Relaxed surfaces of V2Rh5Ge (P4/mmm)

Miller indices refer to the conventional cell with roughly a = 3.9 Å, c = 7.3 Å. A slab's termination, or an adsorbate's site, needn't be the most stable one. Unless it was free, the lattice is the bulk crystal's, which may come from another functional.

A (112) slab (8 Ge, 40 Rh and 16 V atoms), relaxed in r2SCAN:
64
Lattice="10.6389 0 0 5.1095 9.3329 0 0 0 21.1558" pbc="T T F"
Ge 7.935 1.552 7.073
Ge 5.17 6.219 7.073
V 6.588 3.897 7.262
Rh 3.959 3.951 7.343
Rh 11.833 8.617 7.343
V 14.462 8.564 7.262
Rh 5.354 1.567 7.351
Rh 10.553 1.562 7.39
Rh 9.213 3.847 7.387
Rh 11.976 3.927 7.412
Rh 7.789 6.228 7.39
Rh 13.229 6.233 7.351
Rh 6.449 8.514 7.387
Rh 9.211 8.593 7.412
V 2.71 1.617 7.575
V 10.584 6.283 7.575
Ge 0.185 0.109 9.387
V 5.445 0.068 9.395
Rh 8.201 0.134 9.393
V 9.373 2.409 9.368
Rh 6.806 2.461 9.408
V 2.68 4.734 9.395
Rh 5.437 4.801 9.393
Ge 8.06 4.775 9.387
Rh 4.041 7.128 9.408
V 6.608 7.076 9.368
Rh 4.079 2.43 9.466
Rh 11.953 7.097 9.466
Rh 2.779 0.053 9.653
Rh 1.369 2.41 9.659
Rh 10.653 4.719 9.653
Rh 9.243 7.077 9.659
Rh 9.69 0.994 11.497
Rh 8.28 3.351 11.502
Rh 6.925 5.66 11.497
Rh 5.515 8.018 11.502
Rh 4.253 0.943 11.748
Rh 6.98 0.974 11.69
Rh 4.215 5.64 11.69
Rh 12.128 5.609 11.748
V 1.686 0.995 11.787
Rh 2.858 3.27 11.762
V 5.614 3.336 11.761
Ge 10.874 3.295 11.768
V 9.56 5.661 11.787
Rh 10.732 7.936 11.762
Ge 8.109 7.962 11.768
V 13.488 8.003 11.761
V 8.349 1.787 13.581
V 5.585 6.454 13.581
Rh 6.957 4.144 13.744
Rh 14.832 8.81 13.744
Rh 5.705 1.837 13.805
Rh 11.144 1.842 13.766
Rh 4.335 4.12 13.812
Rh 9.72 4.223 13.769
Rh 8.38 6.508 13.766
Rh 13.579 6.504 13.805
Rh 12.21 8.786 13.812
Rh 6.955 8.89 13.769
V 12.345 4.173 13.894
V 9.58 8.84 13.894
Ge 3.124 1.852 14.083
Ge 10.998 6.518 14.083

A (112) slab with O added as an adsorbate (8 Ge, 1 O, 40 Rh and 16 V atoms, net moment 0.6 μB), relaxed in r2SCAN with the first 32 atoms held:
65
Lattice="10.6389 0 0 5.1095 9.3329 0 0 0 21.1558" pbc="T T F"
Ge 7.935 1.552 5.823
Ge 5.17 6.219 5.823
V 6.588 3.897 6.012
V 14.462 8.564 6.012
Rh 5.354 1.567 6.101
Rh 10.553 1.562 6.14
Rh 9.213 3.847 6.137
Rh 3.959 3.951 6.093
Rh 7.789 6.228 6.14
Rh 13.229 6.233 6.101
Rh 6.449 8.514 6.137
Rh 11.833 8.617 6.093
Rh 11.976 3.927 6.162
Rh 9.211 8.593 6.162
V 2.71 1.617 6.325
V 10.584 6.283 6.325
Ge 0.185 0.109 8.137
V 5.445 0.068 8.145
Rh 8.201 0.134 8.143
V 9.373 2.409 8.118
V 2.68 4.734 8.145
Rh 5.437 4.801 8.143
Ge 8.06 4.775 8.137
V 6.608 7.076 8.118
Rh 4.079 2.43 8.216
Rh 6.806 2.461 8.158
Rh 4.041 7.128 8.158
Rh 11.953 7.097 8.216
Rh 2.779 0.053 8.403
Rh 1.369 2.41 8.409
Rh 10.653 4.719 8.403
Rh 9.243 7.077 8.409
Rh 9.696 1.023 10.234
Rh 8.267 3.353 10.261
Rh 6.894 5.672 10.268
Rh 5.473 8.026 10.283
Rh 6.971 0.965 10.437
Rh 4.194 5.638 10.433
Rh 4.249 0.943 10.496
Rh 2.863 3.264 10.49
V 5.606 3.32 10.508
Ge 10.866 3.283 10.519
Rh 12.112 5.591 10.494
V 9.541 5.654 10.528
Rh 10.725 7.926 10.51
Ge 8.096 7.962 10.5
V 13.473 7.993 10.498
V 1.659 0.985 10.566
V 5.542 6.486 12.326
V 8.247 1.891 12.412
Rh 6.961 4.098 12.504
Rh 9.711 4.285 12.496
Rh 8.319 6.536 12.512
Rh 13.538 6.484 12.543
Rh 14.859 8.727 12.531
Rh 6.969 8.916 12.516
Rh 5.687 1.826 12.561
Rh 11.18 1.944 12.621
Rh 4.327 4.115 12.556
V 12.348 4.151 12.629
Rh 12.154 8.75 12.55
V 9.571 8.822 12.633
Ge 3.118 1.846 12.835
Ge 10.974 6.503 12.833
O 9.409 1.202 13.543

A (112) slab with O added as an adsorbate (8 Ge, 1 O, 40 Rh and 16 V atoms, net moment 0.2 μB), relaxed in r2SCAN with the first 32 atoms held:
65
Lattice="10.6389 0 0 5.1095 9.3329 0 0 0 21.1558" pbc="T T F"
Ge 7.935 1.552 5.823
Ge 5.17 6.219 5.823
V 6.588 3.897 6.012
V 14.462 8.564 6.012
Rh 5.354 1.567 6.101
Rh 10.553 1.562 6.14
Rh 9.213 3.847 6.137
Rh 3.959 3.951 6.093
Rh 7.789 6.228 6.14
Rh 13.229 6.233 6.101
Rh 6.449 8.514 6.137
Rh 11.833 8.617 6.093
Rh 11.976 3.927 6.162
Rh 9.211 8.593 6.162
V 2.71 1.617 6.325
V 10.584 6.283 6.325
Ge 0.185 0.109 8.137
V 5.445 0.068 8.145
Rh 8.201 0.134 8.143
V 9.373 2.409 8.118
V 2.68 4.734 8.145
Rh 5.437 4.801 8.143
Ge 8.06 4.775 8.137
V 6.608 7.076 8.118
Rh 4.079 2.43 8.216
Rh 6.806 2.461 8.158
Rh 4.041 7.128 8.158
Rh 11.953 7.097 8.216
Rh 2.779 0.053 8.403
Rh 1.369 2.41 8.409
Rh 10.653 4.719 8.403
Rh 9.243 7.077 8.409
Rh 8.288 3.394 10.2
Rh 9.659 1.011 10.265
Rh 6.887 5.674 10.277
Rh 5.495 8.045 10.268
Rh 6.963 1.006 10.444
Rh 4.187 5.677 10.443
Rh 4.246 0.948 10.495
V 1.671 1.013 10.537
Rh 2.878 3.296 10.484
V 5.639 3.303 10.502
Ge 10.86 3.286 10.508
Rh 12.093 5.602 10.501
V 9.539 5.674 10.544
Ge 8.113 7.965 10.507
Rh 10.763 7.956 10.507
V 13.496 7.961 10.506
V 5.535 6.512 12.323
V 8.306 1.826 12.456
Rh 11.184 1.825 12.517
Rh 4.359 4.126 12.545
Rh 6.997 4.068 12.498
Rh 9.736 4.191 12.512
Rh 8.36 6.474 12.512
Rh 14.922 8.672 12.534
Rh 7.009 8.884 12.514
Rh 5.661 1.829 12.554
V 12.361 4.142 12.606
Rh 13.524 6.432 12.574
V 9.587 8.81 12.641
Rh 12.172 8.776 12.606
Ge 3.133 1.838 12.833
Ge 10.975 6.509 12.829
O 8.522 0.63 13.701
